Relaxed crystal structures

Zr3Al2O (P4132), relaxed in r2SCAN:
{"group": "P4_132", "cell": {"a": 7.368}, "sites": [["Zr", "12d", 0.125, 0.2055, 0.4555], ["Al", "8c", 0.0722, 0.0722, 0.0722], ["O", "4a", 0.375, 0.375, 0.375]]}

BaAlAsO (Cmcm), relaxed in r2SCAN:
{"group": "Cmcm", "cell": {"a": 4.162, "b": 13.172, "c": 6.142}, "sites": [["Ba", "4c", 0, 0.3726, 0.25], ["Al", "4c", 0, 0.0764, 0.25], ["As", "4c", 0, 0.6771, 0.25], ["O", "4a", 0, 0, 0]]}

Ba2Al2GeO3 (R32), relaxed in r2SCAN:
{"group": "R32", "cell": {"a": 5.44, "c": 18.938}, "sites": [["Ba", "6c", 0, 0, 0.4002], ["Al", "6c", 0, 0, 0.1361], ["Ge", "3a", 0, 0, 0], ["O", "9e", 0.385, 0, 0.5]]}

Ba5Al4Ge2O7 (P-31c), relaxed in r2SCAN:
{"group": "P-31c", "cell": {"a": 5.37, "c": 31.224}, "sites": [["Ba", "2a", 0, 0, 0.25], ["Ba", "4e", 0, 0, 0.1193], ["Ba", "4f", "1/3", "2/3", 0.0338], ["Al", "4f", "1/3", "2/3", 0.1944], ["Al", "4f", "2/3", "1/3", 0.1603], ["Ge", "4f", "2/3", "1/3", 0.0754], ["O", "2c", "1/3", "2/3", 0.25], ["O", "12i", 0.3745, 0.004, 0.1797]]}

Ba3Bi2Al2O3 (R32), relaxed in r2SCAN:
{"group": "R32", "cell": {"a": 5.439, "c": 32.442}, "sites": [["Ba", "3a", 0, 0, 0], ["Ba", "6c", 0, 0, 0.4393], ["Al", "6c", 0, 0, 0.1828], ["Bi", "6c", 0, 0, 0.272], ["O", "9e", 0.3808, 0, 0.5]]}

Ba7Bi4Al4O7 (P-31c), relaxed in r2SCAN:
{"group": "P-31c", "cell": {"a": 5.394, "c": 49.272}, "sites": [["Ba", "2c", "1/3", "2/3", 0.25], ["Ba", "4f", "1/3", "2/3", 0.1659], ["Ba", "4e", 0, 0, 0.0957], ["Ba", "4f", "2/3", "1/3", 0.0265], ["Al", "4e", 0, 0, 0.2148], ["Al", "4f", "2/3", "1/3", 0.1946], ["Bi", "4f", "2/3", "1/3", 0.136], ["Bi", "4f", "1/3", "2/3", 0.0532], ["O", "2a", 0, 0, 0.25], ["O", "12i", 0.7038, 0.6629, 0.2057]]}

Sr3Bi2Al2O3 (R32), relaxed in r2SCAN:
{"group": "R32", "cell": {"a": 5.241, "c": 30.958}, "sites": [["Sr", "3a", 0, 0, 0], ["Sr", "6c", 0, 0, 0.4392], ["Al", "6c", 0, 0, 0.1839], ["Bi", "6c", 0, 0, 0.2746], ["O", "9e", 0.3528, 0, 0.5]]}

Ca3Bi2Al2O3 (R32), relaxed in r2SCAN:
{"group": "R32", "cell": {"a": 5.077, "c": 29.688}, "sites": [["Ca", "3a", 0, 0, 0], ["Ca", "6c", 0, 0, 0.4403], ["Al", "6c", 0, 0, 0.1851], ["Bi", "6c", 0, 0, 0.2771], ["O", "9e", 0.3343, 0, 0.5]]}

Sr3Bi2Al2O3 (R32), relaxed in r2SCANh:
{"group": "R32", "cell": {"a": 5.229, "c": 30.936}, "sites": [["Sr", "3a", 0, 0, 0], ["Sr", "6c", 0, 0, 0.4393], ["Al", "6c", 0, 0, 0.184], ["Bi", "6c", 0, 0, 0.2745], ["O", "9e", 0.3533, 0, 0.5]]}

Sr3Bi2Al2O3 (P-62c), relaxed in r2SCANh:
{"group": "P-62c", "cell": {"a": 5.209, "c": 21.186}, "sites": [["Sr", "2d", "2/3", "1/3", 0.25], ["Sr", "4e", 0, 0, 0.0889], ["Al", "4f", "1/3", "2/3", 0.0255], ["Bi", "4f", "1/3", "2/3", 0.1583], ["O", "6g", 0.3519, 0, 0]]}

Sr2PbAl2O3 (R32), relaxed in r2SCANh:
{"group": "R32", "cell": {"a": 5.298, "c": 19.623}, "sites": [["Sr", "6c", 0, 0, 0.4061], ["Al", "6c", 0, 0, 0.14], ["Pb", "3a", 0, 0, 0], ["O", "9e", 0.3598, 0, 0.5]]}

Sr3Bi2Al2O3 (P63), relaxed in r2SCANh:
{"group": "P6_3", "cell": {"a": 5.211, "c": 21.265}, "sites": [["Sr", "2b", "2/3", "1/3", 0.2326], ["Sr", "2b", "1/3", "2/3", 0.0788], ["Sr", "2b", "1/3", "2/3", 0.9047], ["Al", "2a", 0, 0, 0.0155], ["Al", "2b", "2/3", "1/3", 0.9635], ["Bi", "2a", 0, 0, 0.1477], ["Bi", "2b", "2/3", "1/3", 0.8305], ["O", "6c", 0.6867, 0.6657, -0.0094]]}

Ca7Bi4Al4O7 (C2/c), relaxed in r2SCAN:
{"group": "C2/c", "cell": {"a": 5.042, "b": 8.87, "c": 44.041, "beta": 91.17}, "sites": [["Ca", "4e", 0, 0.3733, 0.25], ["Ca", "8f", 0.0222, 0.3489, 0.1624], ["Ca", "8f", 0.0153, 0.0003, 0.0908], ["Ca", "8f", 0.0047, 0.6653, 0.0268], ["Al", "8f", 1.0223, 0.0184, 0.2124], ["Al", "8f", 0.0319, 0.6863, 0.1903], ["Bi", "8f", 0.0232, 0.6678, 0.1282], ["Bi", "8f", 0.0089, 0.334, 0.0498], ["O", "4e", 0, 0.9644, 0.25], ["O", "8f", 0.3734, 0.3608, 0.1954], ["O", "8f", 0.8678, 0.5315, 0.2068], ["O", "8f", 0.8603, 0.1931, 0.2062]]}

Sr3Bi2Al2O3 (P3), relaxed in r2SCANh:
{"group": "P3", "cell": {"a": 5.28, "c": 11.273}, "sites": [["Sr", "1b", "1/3", "2/3", 0.414], ["Sr", "1a", 0, 0, 0.1331], ["Sr", "1a", 0, 0, 0.7958], ["Al", "1c", "2/3", "1/3", 0.0192], ["Al", "1b", "1/3", "2/3", 0.9283], ["Bi", "1c", "2/3", "1/3", 0.274], ["Bi", "1b", "1/3", "2/3", 0.6899], ["O", "3d", 0.3565, -0.0019, -0.0196]]}
